Relaxed structures from a DFT study of these cases:
- an N vacancy with added Cl near the interface of SiO2 on Si3N4
- an N vacancy near the interface of SiO2 on Si3N4

They can include metastable forms and reference structures, such as a clean host or a free molecule. Learned potentials proposed many of the starting structures, and made any amorphous part.

A periodic cell (ClH11N80O75Si97), relaxed in r2SCAN:
264
Lattice="11.3 0 0 0 11.3 0 0.0291 0.0511 25.4063" pbc="T T T"
O 6.304 10.135 0.11
Si 6.876 8.617 0.233
N 1.801 6.472 0.32
Si 3.22 9.733 0.288
O 10.507 10.586 0.326
O 8.95 5.963 0.385
N 10.727 7.865 0.418
Si 9.653 2.25 0.68
O 4.98 5.927 0.797
N 4.189 8.369 0.798
O 11.113 2.938 0.904
N 1.679 9.271 0.856
Si 1.176 2.002 1.047
Si 6.117 4.809 1.094
N 3.787 11.15 1.061
N 8.325 3.103 1.27
Si 3.485 3.828 1.307
Si 5.522 10.916 1.255
Si 10.012 6.628 1.408
N 6.283 1.045 1.582
O 2.576 2.531 1.662
N 5.092 3.515 1.715
N 9.281 0.874 1.835
N 6.637 7.962 1.816
Si 1.53 6.131 1.942
Si 10.632 11.125 1.89
N 11.207 5.504 1.971
Si 7.789 1.601 2.055
N 0.689 0.878 2.211
N 2.72 4.963 2.311
N 7.116 5.284 2.43
Si 5.04 8.418 2.357
Si 1.321 9.188 2.562
Si 5.532 2.156 2.701
Si 8.053 3.895 2.785
N 5.221 10.059 2.773
Si 7.411 6.929 2.946
N 9.166 7.119 2.895
N 11.001 9.768 2.86
Si 3.771 11.02 2.86
H 10.287 9.053 2.963
N 1.49 7.536 3.056
N 7.086 2.549 3.385
Si 10.996 4.607 3.428
H 3.645 6.876 3.448
N 2.404 10.178 3.491
N 4.327 1.259 3.603
N 0.897 3.42 3.716
N 9.511 3.838 3.708
N 4.417 7.486 3.667
Si 0.726 1.693 3.826
Si 2.4 4.236 3.825
H 9.728 1.789 4.116
N 10.507 1.269 4.486
Si 9.684 6.712 4.526
N 11.184 5.981 4.614
N 6.847 7.378 4.571
N 2.428 5.651 4.719
Si 1.361 6.905 4.708
N 1.99 1.139 4.877
N 3.473 3.522 4.947
Si 3.549 1.862 5.072
N 8.468 5.545 5.098
Si 5.258 7.212 5.138
Si 1.924 10.713 5.084
H 7.452 2.443 5.151
Si 9.061 4.006 5.431
N 0.4 10.422 5.73
Si 10.365 0.307 5.84
N 9.304 7.765 5.84
N 8.099 2.689 5.911
Si 3.329 4.967 5.941
Si 7.816 6.835 5.908
N 4.868 5.684 6.006
H 5.577 10.725 6.094
N 1.877 7.662 6.202
N 3.073 10.129 6.236
N 8.995 10.673 6.277
H 10.904 4.943 6.362
N 5.084 8.292 6.52
N 4.196 1.525 6.641
N 10.208 4.258 6.63
Si 3.368 8.504 6.784
Si 4.372 11.105 6.828
Si 9.37 9.074 6.886
N 10.827 0.835 7.376
N 2.338 5.096 7.383
Si 5.801 5.256 7.401
N 7.017 6.532 7.37
Si 7.471 2.466 7.484
N 6.056 3.535 7.532
Si 0.473 10.666 7.456
Si 1.856 6.734 7.724
N 7.738 9.137 7.712
Si 8.034 10.87 7.725
N 6.838 0.822 7.797
Si 6.361 8.122 7.799
N 10.831 9.286 7.934
Si 4.678 2.546 8.037
Si 10.252 3.761 8.232
N 0.589 3.143 8.291
N 3.191 7.644 8.3
N 1.688 0.251 8.388
N 8.896 2.703 8.479
N 4.35 10.762 8.524
Si 0.509 1.493 8.58
Si 1.977 3.994 8.662
N 4.912 5.48 8.849
N 0.589 6.915 8.895
N 3.24 2.929 8.951
Si 5.718 0.373 9.118
N 8.862 11.148 9.207
Si 0.28 8.57 9.271
Si 4.312 6.971 9.42
N 5.652 8.072 9.389
Si 2.815 10.811 9.465
Si 9.323 1.481 9.622
N 5.289 1.921 9.584
H 5.332 4.941 9.6
N 10.192 4.855 9.555
N 1.736 9.477 9.889
N 10.959 1.378 10.07
N 1.71 4.848 10.144
H 9.366 4.788 10.131
Si 0.222 5.728 10.164
N 6.424 10.624 10.235
Si 3.802 2.215 10.457
Si 5.768 9.128 10.696
Si 7.985 11.154 10.668
N 10.824 8.693 10.804
N 3.424 0.506 10.864
N 8.257 1.561 10.948
N 3.842 6.546 11.041
H 8.707 7.064 10.997
Si 2.908 5.045 11.327
Si 1.023 9.322 11.452
Si 0.457 1.326 11.638
N 4.251 9.281 11.561
N 3.68 3.493 11.69
Si 9.897 7.57 11.7
N 11.098 6.276 11.787
O 6.744 8.741 11.967
Si 3.63 7.805 12.225
Si 4.076 10.898 12.223
N 0.676 10.729 12.277
N 8.369 10.793 12.325
N 1.924 8.086 12.402
Si 8.738 1.229 12.536
O 2.186 5.468 12.748
N 10.345 1.678 12.758
Si 1.069 6.651 12.885
O 5.375 4.858 13.032
Si 6.999 10.023 12.96
N 5.663 11.164 12.969
N 9.495 8.262 13.239
Si 4.29 3.645 13.326
H 9.958 9.166 13.317
O 3.05 11.049 13.477
O 7.637 1.778 13.615
O 5.048 2.313 13.785
O 7.378 6.803 13.83
N 4.61 7.333 13.761
Si 1.455 10.783 13.756
Si 6.164 1.201 13.933
Si 5.896 6.109 13.906
Si 11.128 1.904 14.212
O 0.811 3.184 14.371
O 0.628 6.9 14.45
Si 8.299 8.027 14.428
O 0.732 0.611 14.648
O 3.297 3.887 14.631
N 7.242 9.453 14.617
O 1.373 9.467 14.714
O 9.97 2.045 15.324
O 6.058 5.346 15.338
Si 4.261 7.81 15.35
Si 1.287 8.032 15.415
O 6.292 0.606 15.472
Si 1.987 3.366 15.468
Cl 4.269 9.921 15.653
O 2.781 7.477 15.796
Si 6.422 10.345 15.825
O 8.968 7.885 15.902
O 2.28 1.936 16.245
O 5.389 7.47 16.466
O 1.345 4.417 16.576
O 10.333 5.877 16.831
Si 6.201 6.065 16.767
Si 10.072 1.981 16.909
O 0.646 8.277 16.877
Si 9.174 6.931 17.206
Si 1.595 0.945 17.381
O 11.294 1.061 17.404
O 8.63 1.433 17.357
Si 11.287 4.716 17.447
O 7.684 6.274 17.357
O 6.476 10.129 17.421
O 10.318 3.433 17.546
O 1.861 10.612 17.451
O 5.389 5.147 17.764
Si 1.112 9.292 18.077
O 4.688 2.78 18.326
O 7.266 3.342 18.622
O 9.55 7.651 18.619
O 4.368 0.15 18.715
O 2.252 1.568 18.728
Si 7.922 1.865 18.729
Si 5.756 3.93 18.746
O 11.023 9.796 18.742
Si 5.871 10.856 18.783
O 0.345 5.14 18.951
O 6.727 0.867 19.054
Si 3.817 1.649 19.098
O 2.004 8.416 19.151
Si 9.913 8.94 19.553
O 8.514 9.694 19.828
O 9.024 1.609 19.867
O 5.997 9.886 20.07
O 5.663 4.63 20.188
O 3.783 6.593 20.167
Si 2.443 7.493 20.443
Si 0.65 4.992 20.525
O 3.909 2.159 20.628
O 1.778 3.832 20.667
O 1.267 6.457 20.918
O 10.572 8.789 21.04
Si 7.36 9.881 20.969
Si 4.769 5.649 21.072
Si 8.943 1.029 21.379
O 10.609 4.559 21.376
Si 3.076 3.27 21.462
O 7.657 0.043 21.644
O 10.232 0.101 21.663
O 2.847 8.479 21.675
O 3.9 4.588 21.945
O 5.745 6.569 21.951
O 7.299 8.692 22.055
Si 10.831 9.981 22.148
O 8.909 2.426 22.198
O 1.111 10.281 22.363
Si 10.031 3.557 22.553
O 2.63 2.452 22.756
Si 6.795 7.372 22.88
Si 2.181 9.213 22.945
O 11.277 2.655 23.019
O 8.058 6.42 23.249
O 10.131 9.456 23.498
Si 1.41 2.918 23.678
O 1.446 4.602 23.733
O 9.38 4.341 23.81
O 1.273 8.145 23.767
O 3.678 6.54 23.986
O 3.226 9.822 24.037
N 6.112 7.763 24.394
Si 8.314 5.364 24.47
Si 2.539 5.495 24.559
H 9.55 1.785 24.728
O 1.543 1.853 24.894
O 6.9 4.759 25.027
Si 4.694 7.162 25.13
Si 9.964 9.268 25.09
O 3.359 4.228 25.16
O 8.445 8.883 25.337
Si 1.08 7.991 25.364

A periodic cell (ClH11N80O75Si97, charge +2), relaxed in HSE06:
264
Lattice="11.3 0 0 0 11.3 0 0.0291 0.0511 25.4063" pbc="T T T"
O 6.317 10.135 0.12
Si 6.883 8.617 0.238
N 1.815 6.483 0.333
Si 3.234 9.735 0.292
O 10.508 10.587 0.344
O 8.982 5.948 0.384
N 10.74 7.877 0.441
Si 9.672 2.254 0.701
O 4.995 5.922 0.806
N 4.206 8.373 0.804
O 11.119 2.954 0.948
N 1.695 9.276 0.87
Si 1.186 2.028 1.064
Si 6.135 4.806 1.093
N 3.801 11.149 1.072
N 8.329 3.094 1.277
Si 3.502 3.841 1.317
Si 5.535 10.912 1.262
Si 10.027 6.628 1.409
N 6.297 1.037 1.601
O 2.583 2.553 1.69
N 5.107 3.517 1.723
N 6.645 7.962 1.826
N 9.305 0.887 1.864
Si 10.65 11.13 1.895
N 11.227 5.519 1.985
Si 1.547 6.144 1.951
Si 7.802 1.596 2.063
N 0.704 0.89 2.223
N 2.741 4.981 2.326
N 7.13 5.281 2.435
Si 5.051 8.423 2.358
Si 1.333 9.197 2.566
Si 5.548 2.156 2.701
Si 8.061 3.892 2.781
N 5.23 10.06 2.784
Si 7.421 6.923 2.94
N 9.174 7.107 2.905
N 11.018 9.782 2.88
Si 3.784 11.023 2.859
H 10.308 9.061 2.952
N 1.502 7.548 3.07
N 7.102 2.546 3.397
Si 11.011 4.615 3.425
H 3.668 6.866 3.444
N 2.417 10.186 3.504
N 4.338 1.262 3.611
N 0.908 3.429 3.728
N 9.524 3.848 3.705
N 4.424 7.492 3.675
Si 0.741 1.704 3.822
Si 2.409 4.241 3.824
H 9.738 1.748 4.076
N 10.526 1.298 4.509
Si 9.691 6.703 4.526
N 11.194 5.983 4.63
N 6.858 7.352 4.578
N 2.43 5.653 4.731
Si 1.367 6.908 4.7
N 1.997 1.149 4.893
N 3.475 3.528 4.963
Si 3.559 1.868 5.06
H 7.484 2.445 5.126
N 8.5 5.532 5.143
Si 5.267 7.21 5.131
Si 1.935 10.726 5.077
Si 9.098 3.989 5.417
N 0.409 10.44 5.743
Si 10.377 0.32 5.837
N 9.302 7.769 5.842
N 8.117 2.686 5.905
Si 3.33 4.969 5.94
Si 7.823 6.826 5.91
N 4.861 5.696 6.025
H 5.589 10.719 6.127
N 1.885 7.664 6.207
H 10.969 4.883 6.312
N 3.066 10.137 6.26
N 9.012 10.686 6.289
N 5.09 8.299 6.517
N 4.206 1.53 6.646
N 10.283 4.195 6.601
Si 3.374 8.504 6.773
Si 4.37 11.111 6.826
Si 9.364 9.077 6.872
N 10.82 0.83 7.408
N 2.325 5.094 7.393
Si 5.805 5.274 7.401
N 7.021 6.546 7.38
Si 0.478 10.653 7.447
Si 7.475 2.485 7.457
N 6.068 3.549 7.537
Si 1.867 6.742 7.716
N 7.743 9.156 7.719
Si 8.042 10.877 7.713
N 6.858 0.838 7.799
Si 6.362 8.134 7.779
N 10.823 9.299 7.949
Si 4.693 2.556 8.016
Si 10.275 3.776 8.215
N 3.199 7.651 8.3
N 1.694 0.236 8.39
N 0.588 3.124 8.402
Si 0.548 1.473 8.55
N 8.908 2.73 8.473
N 4.358 10.788 8.537
Si 1.995 4.005 8.673
N 3.258 2.936 8.949
N 4.924 5.486 8.859
N 0.613 6.941 8.915
Si 5.732 0.395 9.093
N 8.863 11.177 9.223
Si 0.29 8.583 9.26
Si 4.324 6.983 9.405
N 5.657 8.093 9.379
N 10.22 4.856 9.546
Si 2.844 10.833 9.452
Si 9.303 1.512 9.584
N 5.313 1.935 9.58
H 5.378 4.977 9.609
H 9.302 5.096 9.889
N 1.773 9.491 9.876
N 10.997 1.306 10.111
N 1.716 4.852 10.156
Si 0.241 5.744 10.154
N 6.413 10.659 10.239
Si 3.847 2.243 10.439
Si 5.771 9.147 10.676
Si 7.96 11.187 10.663
N 10.874 8.734 10.834
N 3.364 0.561 10.885
N 8.289 1.595 10.954
N 3.857 6.56 11.036
H 8.746 7.118 10.965
Si 2.927 5.066 11.319
Si 1.123 9.239 11.414
Si 11.181 0.697 11.619
N 4.255 9.3 11.554
N 3.646 3.484 11.694
Si 9.922 7.594 11.71
N 11.123 6.307 11.776
O 6.75 8.767 11.947
Si 3.68 7.8 12.234
Si 4.088 10.914 12.204
N 0.758 10.72 12.252
N 8.34 10.835 12.329
N 1.964 8.094 12.42
Si 8.634 1.256 12.56
O 2.206 5.481 12.741
N 10.32 1.542 12.801
Si 1.086 6.648 12.887
O 5.355 4.851 13.025
Si 6.98 10.019 12.972
N 5.657 11.179 12.965
N 9.484 8.264 13.244
Si 4.271 3.649 13.33
H 10.03 9.094 13.441
O 3.038 11.027 13.457
O 7.592 1.829 13.64
N 4.624 7.332 13.748
O 5.009 2.302 13.782
O 7.373 6.805 13.782
Si 1.492 10.735 13.815
Si 5.905 6.098 13.893
Si 6.124 1.203 13.963
O 0.879 3.058 14.233
Si 11.119 1.853 14.267
O 0.627 6.888 14.437
Si 8.28 8.01 14.431
O 0.682 0.532 14.633
O 3.273 3.879 14.623
N 7.227 9.446 14.614
O 1.336 9.41 14.685
O 9.971 2.085 15.335
O 6.085 5.342 15.314
Si 4.27 7.789 15.347
Si 1.967 3.325 15.436
Si 1.286 7.985 15.44
O 6.279 0.584 15.47
Cl 4.262 9.891 15.652
O 2.787 7.447 15.763
Si 6.411 10.325 15.844
O 8.947 7.863 15.894
O 2.236 1.897 16.209
O 5.393 7.442 16.447
O 1.247 4.363 16.478
O 10.319 5.878 16.835
Si 6.202 6.035 16.762
Si 10.045 1.988 16.943
O 0.666 8.267 16.884
Si 9.157 6.925 17.221
O 8.607 1.424 17.345
Si 1.583 0.936 17.402
O 11.283 1.072 17.383
Si 11.256 4.705 17.445
O 7.674 6.261 17.357
O 6.444 10.111 17.426
O 1.835 10.608 17.442
O 10.268 3.44 17.561
O 5.377 5.097 17.718
Si 1.113 9.284 18.102
O 4.678 2.763 18.338
O 7.252 3.322 18.615
O 9.537 7.653 18.616
O 4.35 0.135 18.729
O 2.253 1.575 18.716
Si 7.903 1.848 18.734
Si 5.747 3.915 18.745
O 11.014 9.774 18.74
Si 5.85 10.839 18.806
O 0.392 5.1 18.922
O 6.71 0.849 19.035
Si 3.815 1.637 19.12
O 2.022 8.422 19.151
Si 9.899 8.935 19.57
O 8.499 9.679 19.831
O 9.013 1.584 19.852
O 5.991 9.874 20.083
O 5.671 4.656 20.159
O 3.795 6.605 20.177
Si 0.67 4.98 20.514
Si 2.453 7.494 20.452
O 3.901 2.141 20.642
O 1.801 3.832 20.668
O 1.267 6.456 20.88
O 10.564 8.79 21.047
Si 7.357 9.877 20.982
Si 4.785 5.656 21.072
O 10.624 4.55 21.348
Si 8.947 1.022 21.376
Si 3.089 3.27 21.477
O 7.655 0.044 21.637
O 10.228 0.091 21.659
O 2.835 8.479 21.683
O 3.929 4.581 21.933
O 5.763 6.565 21.953
O 7.298 8.694 22.066
O 8.932 2.425 22.175
Si 10.83 9.979 22.16
O 1.108 10.278 22.366
Si 10.044 3.561 22.539
O 2.641 2.466 22.773
Si 6.804 7.37 22.887
O 11.292 2.676 23.023
Si 2.179 9.219 22.956
O 8.069 6.428 23.259
O 10.136 9.463 23.513
Si 1.42 2.94 23.687
O 1.462 4.619 23.741
O 9.381 4.344 23.785
O 1.276 8.155 23.784
O 3.691 6.542 24.003
O 3.225 9.827 24.046
N 6.124 7.76 24.403
Si 8.331 5.364 24.466
Si 2.551 5.504 24.572
H 9.589 1.789 24.748
O 1.544 1.889 24.914
O 6.923 4.761 25.036
Si 4.71 7.158 25.14
Si 9.969 9.27 25.103
O 3.361 4.234 25.176
Si 1.09 7.999 25.377
O 8.455 8.879 25.361

A periodic cell (ClH11N80O75Si97, charge +2), relaxed in HSE06:
264
Lattice="11.3 0 0 0 11.3 0 0.0291 0.0511 25.4063" pbc="T T T"
O 6.317 10.136 0.119
Si 6.883 8.618 0.238
N 1.815 6.484 0.334
Si 3.234 9.736 0.292
O 10.508 10.588 0.344
O 8.982 5.949 0.384
N 10.74 7.877 0.441
Si 9.671 2.255 0.7
O 4.995 5.923 0.806
N 4.206 8.374 0.804
O 11.119 2.955 0.948
N 1.695 9.277 0.87
Si 1.186 2.029 1.064
Si 6.135 4.806 1.093
N 3.801 11.15 1.072
N 8.329 3.095 1.277
Si 3.502 3.841 1.317
Si 5.535 10.913 1.262
Si 10.027 6.629 1.409
N 6.297 1.038 1.601
O 2.583 2.554 1.69
N 5.107 3.518 1.724
N 6.644 7.963 1.826
N 9.304 0.888 1.863
Si 10.649 11.131 1.895
N 11.227 5.52 1.986
Si 1.547 6.144 1.951
Si 7.802 1.597 2.063
N 0.704 0.89 2.224
N 2.741 4.981 2.326
N 7.13 5.282 2.435
Si 5.051 8.423 2.358
Si 1.332 9.198 2.565
Si 5.548 2.157 2.701
Si 8.061 3.893 2.781
N 5.23 10.06 2.784
Si 7.42 6.924 2.939
N 9.174 7.108 2.904
N 11.018 9.783 2.879
Si 3.784 11.023 2.859
H 10.307 9.062 2.952
N 1.501 7.548 3.07
N 7.102 2.546 3.398
Si 11.011 4.616 3.425
H 3.667 6.868 3.444
N 2.416 10.187 3.504
N 4.338 1.263 3.611
N 0.908 3.43 3.729
N 9.524 3.849 3.706
N 4.423 7.494 3.675
Si 0.741 1.705 3.822
Si 2.409 4.242 3.824
H 9.738 1.751 4.077
N 10.526 1.298 4.508
Si 9.69 6.704 4.525
N 11.193 5.984 4.63
N 6.858 7.354 4.578
N 2.43 5.654 4.731
Si 1.366 6.909 4.7
N 1.997 1.149 4.894
N 3.475 3.529 4.963
Si 3.558 1.869 5.06
H 7.484 2.447 5.124
N 8.499 5.533 5.142
Si 5.267 7.211 5.131
Si 1.935 10.726 5.077
Si 9.097 3.99 5.417
N 0.408 10.441 5.742
Si 10.376 0.321 5.836
N 9.302 7.77 5.842
N 8.117 2.687 5.904
Si 3.33 4.97 5.94
Si 7.823 6.827 5.91
N 4.861 5.697 6.025
H 5.589 10.719 6.126
N 1.885 7.665 6.207
H 10.967 4.886 6.313
N 3.066 10.138 6.259
N 9.012 10.686 6.289
N 5.09 8.3 6.517
N 4.205 1.531 6.646
N 10.281 4.197 6.602
Si 3.374 8.505 6.773
Si 4.369 11.112 6.826
Si 9.364 9.078 6.872
N 10.819 0.83 7.408
N 2.325 5.095 7.393
Si 5.804 5.275 7.401
N 7.021 6.547 7.38
Si 0.478 10.654 7.446
Si 7.474 2.485 7.457
N 6.068 3.55 7.537
Si 1.867 6.743 7.716
N 7.743 9.156 7.719
Si 8.042 10.877 7.713
N 6.858 0.839 7.798
Si 6.362 8.135 7.779
N 10.823 9.299 7.949
Si 4.692 2.557 8.016
Si 10.274 3.777 8.215
N 3.198 7.652 8.3
N 1.694 0.238 8.389
N 0.587 3.125 8.402
Si 0.547 1.474 8.55
N 8.908 2.731 8.473
N 4.358 10.789 8.536
Si 1.994 4.006 8.673
N 3.257 2.937 8.949
N 4.924 5.487 8.859
N 0.612 6.941 8.914
Si 5.731 0.396 9.092
N 8.862 11.178 9.224
Si 0.289 8.584 9.259
Si 4.324 6.984 9.405
N 5.656 8.094 9.379
N 10.219 4.857 9.546
Si 2.844 10.834 9.451
Si 9.302 1.513 9.585
N 5.312 1.937 9.579
H 5.378 4.978 9.609
H 9.3 5.099 9.888
N 1.772 9.492 9.876
N 10.996 1.307 10.111
N 1.715 4.853 10.155
Si 0.24 5.745 10.154
N 6.412 10.661 10.239
Si 3.847 2.244 10.438
Si 5.77 9.149 10.676
Si 7.959 11.188 10.663
N 10.873 8.735 10.834
N 3.363 0.563 10.884
N 8.288 1.596 10.954
N 3.856 6.56 11.036
H 8.745 7.119 10.966
Si 2.926 5.067 11.319
Si 1.122 9.24 11.414
Si 11.18 0.698 11.62
N 4.255 9.302 11.554
N 3.646 3.485 11.694
Si 9.922 7.595 11.71
N 11.122 6.307 11.776
O 6.75 8.769 11.946
Si 3.68 7.801 12.235
Si 4.087 10.915 12.204
N 0.757 10.721 12.252
N 8.338 10.836 12.329
N 1.964 8.094 12.42
Si 8.633 1.257 12.56
O 2.205 5.482 12.741
N 10.32 1.542 12.802
Si 1.085 6.649 12.887
O 5.355 4.852 13.024
Si 6.979 10.02 12.972
N 5.656 11.18 12.966
N 9.484 8.264 13.244
Si 4.271 3.649 13.33
H 10.033 9.091 13.445
O 3.036 11.031 13.457
O 7.592 1.829 13.642
N 4.623 7.332 13.748
O 5.009 2.304 13.783
O 7.372 6.806 13.78
Si 1.491 10.736 13.816
Si 5.904 6.099 13.893
Si 6.123 1.204 13.964
O 0.883 3.055 14.229
Si 11.119 1.854 14.268
O 0.624 6.89 14.436
Si 8.279 8.01 14.431
O 0.678 0.531 14.635
O 3.274 3.88 14.623
N 7.226 9.446 14.614
O 1.338 9.41 14.685
O 9.975 2.094 15.336
O 6.086 5.343 15.313
Si 4.268 7.786 15.347
Si 1.968 3.324 15.435
Si 1.286 7.984 15.44
O 6.278 0.584 15.471
Cl 4.26 9.89 15.65
O 2.785 7.442 15.762
Si 6.409 10.325 15.844
O 8.945 7.862 15.894
O 2.236 1.896 16.208
O 5.391 7.441 16.448
O 1.244 4.361 16.476
O 10.317 5.877 16.836
Si 6.201 6.035 16.763
Si 10.046 1.99 16.944
O 0.666 8.268 16.884
Si 9.155 6.925 17.222
O 8.607 1.425 17.343
Si 1.582 0.937 17.401
O 11.282 1.072 17.383
Si 11.255 4.705 17.446
O 7.672 6.262 17.359
O 6.442 10.109 17.425
O 1.835 10.608 17.441
O 10.269 3.439 17.569
O 5.375 5.096 17.717
Si 1.112 9.284 18.103
O 4.678 2.763 18.339
O 7.251 3.322 18.615
O 9.536 7.654 18.616
O 4.349 0.135 18.73
O 2.253 1.575 18.715
Si 7.903 1.848 18.732
Si 5.746 3.915 18.745
O 11.014 9.774 18.74
Si 5.849 10.839 18.805
O 0.395 5.104 18.922
O 6.71 0.848 19.031
Si 3.814 1.637 19.121
O 2.022 8.423 19.151
Si 9.899 8.935 19.57
O 8.499 9.68 19.831
O 9.012 1.583 19.85
O 5.99 9.875 20.083
O 5.67 4.657 20.158
O 3.795 6.606 20.178
Si 0.67 4.982 20.514
Si 2.453 7.496 20.453
O 3.9 2.142 20.643
O 1.801 3.833 20.669
O 1.267 6.457 20.882
O 10.563 8.791 21.047
Si 7.356 9.878 20.982
Si 4.785 5.657 21.073
O 10.624 4.552 21.348
Si 8.946 1.023 21.375
Si 3.089 3.271 21.477
O 7.654 0.045 21.636
O 10.227 0.091 21.659
O 2.835 8.481 21.684
O 3.93 4.582 21.933
O 5.763 6.566 21.953
O 7.298 8.695 22.066
O 8.932 2.427 22.172
Si 10.829 9.98 22.16
O 1.108 10.279 22.366
Si 10.044 3.562 22.538
O 2.641 2.467 22.774
Si 6.804 7.371 22.887
O 11.292 2.677 23.022
Si 2.179 9.22 22.956
O 8.069 6.429 23.259
O 10.135 9.463 23.513
Si 1.419 2.941 23.688
O 1.462 4.62 23.742
O 9.381 4.345 23.785
O 1.276 8.156 23.784
O 3.691 6.543 24.003
O 3.225 9.829 24.046
N 6.124 7.761 24.403
Si 8.331 5.365 24.466
Si 2.551 5.504 24.573
H 9.587 1.79 24.747
O 1.543 1.89 24.914
O 6.923 4.762 25.036
Si 4.71 7.159 25.14
Si 9.969 9.271 25.103
O 3.361 4.234 25.176
Si 1.09 8 25.377
O 8.455 8.879 25.362
